Relaxed surfaces of Pd3Ni2 (R-3m)

Miller indices refer to the conventional cell with roughly a = 2.7 Å, c = 32.0 Å. A slab's termination, or an adsorbate's site, needn't be the most stable one. Unless it was free, the lattice is the bulk crystal's, which may come from another functional.

A (0001) slab (4 Ni and 6 Pd atoms), relaxed in r2SCAN:
10
Lattice="2.7111 0 0 -1.3555 2.3479 0 0 0 33.2216" pbc="T T F"
Pd 0 1.565 7.162
Ni 0 0 9.188
Pd 1.356 0.783 11.284
Ni 0 1.565 13.389
Pd 0 0 15.433
Pd 1.356 0.783 17.789
Ni 0 1.565 19.832
Pd 0 0 21.938
Ni 1.356 0.783 24.034
Pd 0 1.565 26.058

A (01-15) slab (20 Ni and 30 Pd atoms), relaxed in r2SCAN:
50
Lattice="2.7111 0 0 0 22.6929 0 0 0 23.1742" pbc="T T F"
Pd 1.356 3.616 7.119
Pd 0 6.131 7.147
Pd 0 14.963 7.119
Pd 1.356 17.477 7.147
Pd 0 10.553 7.206
Pd 1.356 21.899 7.206
Ni 0 1.412 7.289
Ni 1.356 8.281 7.339
Ni 1.356 12.759 7.289
Ni 0 19.628 7.339
Ni 1.356 0.61 9.419
Pd 0 2.813 9.361
Pd 1.356 5.287 9.368
Ni 0 7.459 9.388
Pd 1.356 9.744 9.418
Ni 0 11.957 9.419
Pd 1.356 14.16 9.361
Pd 0 16.633 9.368
Ni 1.356 18.805 9.388
Pd 0 21.09 9.418
Pd 1.356 1.997 11.576
Pd 0 4.491 11.598
Ni 1.356 6.675 11.551
Pd 0 8.917 11.587
Ni 1.356 11.16 11.623
Pd 0 13.343 11.576
Pd 1.356 15.838 11.598
Ni 0 18.021 11.551
Pd 1.356 20.264 11.587
Ni 0 22.506 11.623
Pd 0 1.202 13.806
Pd 1.356 3.675 13.813
Ni 0 5.878 13.755
Pd 1.356 8.091 13.756
Ni 0 10.376 13.786
Pd 1.356 12.548 13.806
Pd 0 15.021 13.813
Ni 1.356 17.224 13.755
Pd 0 19.437 13.756
Ni 1.356 21.722 13.786
Ni 1.356 9.553 15.836
Ni 0 20.9 15.836
Ni 1.356 5.076 15.885
Ni 0 16.422 15.885
Pd 1.356 0.357 16.028
Pd 0 7.282 15.968
Pd 0 11.703 16.028
Pd 1.356 18.628 15.968
Pd 0 2.872 16.055
Pd 1.356 14.218 16.055
